Relaxed structures from a DFT study of N on C's site next to a vacancy of Si in SiC (P63mc); 4H polytype, on the hexagonal site of C and the quasi-cubic site of Si

They can include metastable forms, forms that only their symmetry keeps from distorting, and reference structures, such as a clean host or a free molecule. Many lattices were held, and may come from another functional. Learned potentials proposed many of the starting structures, and made any amorphous part.

A supercell with the defect (79 C, 1 N and 79 Si atoms, charge -1, net moment 2 μB), relaxed in HSE06:
159
Lattice="-6.1558 10.6622 0 7.6948 -2.6655 -10.0772 -12.3116 -5.3311 0" pbc="T T T"
Si 0.014 -5.353 -10.069
Si -1.536 -2.666 -10.076
Si -6.159 0.006 -10.071
Si -3.088 0.02 -10.07
Si -7.688 2.658 -10.071
C -6.155 -5.33 -8.187
C -3.077 -5.331 -8.186
C -7.698 -2.67 -8.185
C -4.617 -2.664 -8.185
C -1.537 -2.664 -8.185
C 1.538 -2.67 -8.194
C 4.616 -2.663 -8.187
C -9.237 -0.002 -8.187
C -6.165 -0.007 -8.181
C -3.075 -0.002 -8.183
C -0.003 0.001 -8.193
C 3.078 -0.003 -8.188
C -10.777 2.666 -8.185
C -7.706 2.661 -8.181
C -1.554 2.677 -8.219
C 1.539 2.664 -8.189
C -6.157 5.335 -8.183
C -3.076 5.313 -8.22
C 0 5.332 -8.189
C -4.633 2.657 -8.049
Si -4.617 -6.219 -7.556
Si -6.156 -3.554 -7.555
Si -3.078 -3.554 -7.558
Si -0.002 -3.559 -7.559
Si -7.697 -0.891 -7.557
Si -4.62 -0.884 -7.559
Si -1.543 -0.888 -7.559
Si 1.536 -0.892 -7.564
Si 4.619 -0.888 -7.553
Si -9.237 1.776 -7.557
Si -6.157 1.777 -7.569
Si -3.099 1.783 -7.585
Si -0.012 1.783 -7.575
Si 3.075 1.774 -7.556
Si -7.693 4.437 -7.559
Si -4.623 4.422 -7.584
Si -1.544 4.44 -7.566
Si 1.537 4.442 -7.559
Si -3.08 7.095 -7.576
Si -0.003 7.107 -7.558
C -7.688 -6.215 -5.654
C -9.236 -3.557 -5.662
C -6.155 -3.554 -5.658
C -3.078 -3.554 -5.661
C -10.776 -0.89 -5.662
C -7.7 -0.892 -5.662
C -4.618 -0.888 -5.659
C -1.538 -0.89 -5.663
C 1.538 -0.89 -5.668
C -12.314 1.777 -5.663
C -9.239 1.774 -5.662
C -6.172 1.768 -5.653
C -3.069 1.773 -5.664
C -0.004 1.779 -5.673
C -10.773 4.444 -5.658
C -7.695 4.441 -5.659
C -1.541 4.442 -5.667
C -4.616 4.453 -5.664
C -6.158 7.109 -5.663
C -3.079 7.104 -5.676
Si -4.619 2.665 -5.064
Si -6.146 -5.325 -5.015
Si -7.696 -2.666 -5.037
Si -4.615 -2.663 -5.035
Si -1.538 -2.664 -5.039
Si -9.235 0 -5.037
Si -6.161 0 -5.037
Si -3.076 0.004 -5.042
Si 0 0.002 -5.044
Si 3.078 -0.002 -5.037
Si -10.773 2.666 -5.038
Si -7.697 2.662 -5.037
Si -1.541 2.665 -5.043
Si 1.538 2.665 -5.04
Si -9.232 5.332 -5.035
Si -6.152 5.331 -5.042
Si -3.08 5.332 -5.042
Si -0.002 5.332 -5.038
Si -4.616 7.995 -5.044
Si -1.541 7.997 -5.041
C -9.231 -5.336 -3.156
C -7.692 -2.668 -3.156
C -3.075 0.002 -3.151
C 0.003 0.002 -3.153
C -13.853 2.667 -3.159
C -10.771 2.668 -3.157
C -4.616 2.665 -3.159
C -1.535 2.668 -3.15
C -6.153 5.33 -3.15
C -3.074 5.332 -3.151
C -4.615 7.995 -3.153
C -10.77 -2.667 -3.148
C -4.613 -2.664 -3.144
C -12.31 0.003 -3.147
C -9.234 -0.002 -3.148
C -6.156 -0.004 -3.146
C -7.697 2.666 -3.146
C -12.287 5.344 -3.108
C -9.23 5.333 -3.144
C -7.693 7.997 -3.149
Si -10.764 -4.446 -2.513
Si -7.689 -4.447 -2.496
Si -12.307 -1.774 -2.517
Si -9.226 -1.781 -2.515
Si -6.156 -1.784 -2.522
Si -3.072 -1.771 -2.516
Si -13.848 0.895 -2.512
Si -10.77 0.896 -2.515
Si -7.695 0.887 -2.52
Si -4.616 0.89 -2.524
Si -1.535 0.892 -2.521
Si -15.385 3.554 -2.518
Si -12.312 3.558 -2.499
Si -9.238 3.556 -2.522
Si -6.153 3.553 -2.524
Si -3.078 3.554 -2.524
Si -10.743 6.235 -2.478
Si -7.686 6.22 -2.516
Si -4.612 6.218 -2.521
Si -6.152 8.886 -2.522
C -12.321 3.388 -0.67
C -13.992 6.288 -0.666
N -10.529 6.359 -0.73
C -10.787 -4.448 -0.618
C -12.306 -1.773 -0.62
C -9.228 -1.769 -0.619
C -6.137 -1.804 -0.628
C -13.861 0.876 -0.618
C -10.761 0.888 -0.619
C -7.691 0.889 -0.623
C -4.617 0.887 -0.626
C -1.539 0.896 -0.624
C -15.396 3.548 -0.623
C -3.08 3.547 -0.624
C -9.245 3.582 -0.628
C -6.153 3.554 -0.625
C -7.669 6.221 -0.621
C -4.61 6.217 -0.624
C -9.219 8.906 -0.621
C -6.152 8.888 -0.625
Si -13.847 -2.662 -0.003
Si -10.765 -2.67 -0.002
Si -12.31 0.007 -0.002
Si -6.151 -0.014 -0.007
Si -3.074 0.007 -0.003
Si -0.005 0.001 -0.001
Si -7.702 2.675 -0.007
Si -4.618 2.66 -0.003
Si -6.146 5.331 -0.003
Si -3.078 5.323 -0.001
Si -9.243 5.37 -0.035
Si -10.743 7.967 -0.035
Si -7.688 8 -0.005
Si -4.615 7.995 -0.003

A supercell with the defect (79 C, 1 N and 79 Si atoms, charge -1), relaxed in HSE06:
159
Lattice="-6.1558 10.6622 0 7.6948 -2.6655 -10.0772 -12.3116 -5.3311 0" pbc="T T T"
Si -3.076 0.001 -10.075
Si -4.574 2.687 -10.066
Si -1.581 2.687 -10.068
C -6.157 -5.329 -8.195
C -3.076 -5.328 -8.194
C -7.695 -2.663 -8.193
C -4.617 -2.662 -8.196
C -1.538 -2.664 -8.191
C 1.54 -2.666 -8.191
C 4.616 -2.669 -8.195
C -9.233 0.003 -8.19
C -6.157 0.004 -8.194
C -3.076 0.002 -8.189
C 0 0.002 -8.188
C 3.075 0.002 -8.195
C -10.771 2.667 -8.192
C -7.692 2.666 -8.194
C -4.624 2.662 -8.175
C -1.532 2.662 -8.174
C 1.537 2.668 -8.189
C -6.152 5.333 -8.192
C -3.077 5.335 -8.182
C 0 5.333 -8.188
Si -4.616 -6.217 -7.565
Si 0 -3.554 -7.559
Si -6.154 -3.55 -7.56
Si -3.08 -3.549 -7.558
Si -7.693 -0.887 -7.56
Si -4.617 -0.884 -7.557
Si -1.541 -0.888 -7.556
Si 1.538 -0.89 -7.562
Si 4.613 -0.891 -7.57
Si -9.232 1.78 -7.561
Si -6.157 1.777 -7.551
Si 0 1.777 -7.553
Si 3.078 1.778 -7.562
Si -7.691 4.443 -7.565
Si -4.616 4.443 -7.553
Si -1.541 4.443 -7.553
Si 1.538 4.445 -7.559
Si -3.078 7.106 -7.558
Si -0.001 7.109 -7.561
Si -3.079 1.777 -7.549
C -7.702 -6.222 -5.682
C -9.234 -3.553 -5.667
C -6.156 -3.549 -5.675
C -3.08 -3.548 -5.674
C -10.773 -0.887 -5.663
C -7.695 -0.888 -5.665
C -4.619 -0.884 -5.681
C -1.541 -0.888 -5.662
C 1.538 -0.887 -5.665
C -12.312 1.78 -5.664
C -9.235 1.78 -5.665
C -6.161 1.776 -5.657
C -3.079 1.777 -5.655
C 0.001 1.777 -5.658
C -10.773 4.445 -5.674
C -7.69 4.441 -5.68
C -4.618 4.444 -5.657
C -1.538 4.444 -5.657
C -6.156 7.11 -5.664
C -3.078 7.11 -5.66
Si -6.15 -5.319 -5.059
Si -9.238 5.344 -5.051
Si -9.231 -5.329 -5.042
Si -10.77 -2.665 -5.039
Si -7.688 -2.666 -5.04
Si -4.616 -2.67 -4.996
Si -1.546 -2.667 -5.038
Si -12.31 0.003 -5.039
Si -9.23 0.002 -5.041
Si -6.149 -0.005 -5.033
Si -3.086 -0.006 -5.032
Si -0.002 -0.001 -5.038
Si -13.849 2.672 -5.04
Si -10.772 2.674 -5.041
Si -7.696 2.672 -5.037
Si -4.62 2.665 -5.036
Si -1.539 2.666 -5.036
Si -6.16 5.334 -5.037
Si -3.078 5.333 -5.038
Si -4.618 7.999 -5.04
C -7.695 -2.661 -3.154
C -4.615 -2.6 -3.19
C -9.235 0 -3.151
C -10.773 2.661 -3.151
C -12.478 5.233 -3.23
C -9.08 5.243 -3.224
C -7.694 8.002 -3.152
C -9.242 -5.326 -3.149
C -10.771 -2.663 -3.15
C -12.309 0 -3.149
C -6.164 0 -3.145
C -3.069 0.001 -3.144
C -0.001 0.002 -3.149
C -13.853 2.656 -3.148
C -7.696 2.66 -3.146
C -4.619 2.664 -3.147
C -1.536 2.669 -3.147
C -6.145 5.337 -3.145
C -3.076 5.33 -3.147
C -4.615 8 -3.149
Si -10.775 -4.44 -2.523
Si -7.685 -4.426 -2.521
Si -12.309 -1.776 -2.523
Si -9.224 -1.776 -2.525
Si -6.11 -1.82 -2.539
Si -3.121 -1.818 -2.54
Si -13.849 0.886 -2.521
Si -10.769 0.889 -2.522
Si -7.69 0.884 -2.522
Si -4.617 0.877 -2.527
Si -1.543 0.886 -2.524
Si -15.386 3.559 -2.524
Si -12.3 3.553 -2.516
Si -9.247 3.562 -2.516
Si -6.159 3.558 -2.523
Si -3.079 3.552 -2.522
Si -7.706 6.233 -2.522
Si -4.614 6.223 -2.522
Si -6.162 8.886 -2.524
C -10.761 -4.442 -0.625
C -12.311 -1.778 -0.626
C -9.228 -1.776 -0.626
C -6.139 -1.804 -0.628
C -13.848 0.897 -0.625
C -10.771 0.89 -0.625
C -7.693 0.888 -0.623
C -4.616 0.885 -0.627
C -1.54 0.88 -0.625
C -15.384 3.558 -0.627
C -12.291 3.578 -0.62
C -9.249 3.576 -0.62
C -6.16 3.557 -0.625
C -3.078 3.556 -0.626
C -13.815 6.224 -0.623
C -7.726 6.223 -0.621
C -4.625 6.222 -0.624
C -9.247 8.855 -0.628
C -6.155 8.885 -0.625
N -10.772 6.208 -0.377
Si -10.769 -2.664 -0.005
Si -7.685 -2.663 -0.006
Si -12.312 0 -0.003
Si -9.231 0 -0.003
Si -6.149 -0.017 -0.009
Si -3.086 -0.022 -0.012
Si 0.003 -0.001 -0.005
Si -13.843 2.679 -0.003
Si -7.702 2.673 -0.003
Si -4.621 2.663 -0.008
Si -1.541 2.661 -0.006
Si -15.371 5.333 -0.006
Si -6.174 5.333 -0.004
Si -3.081 5.335 -0.004
Si -10.772 7.943 -0.007
Si -7.702 7.997 -0.005
Si -4.616 8 -0.004
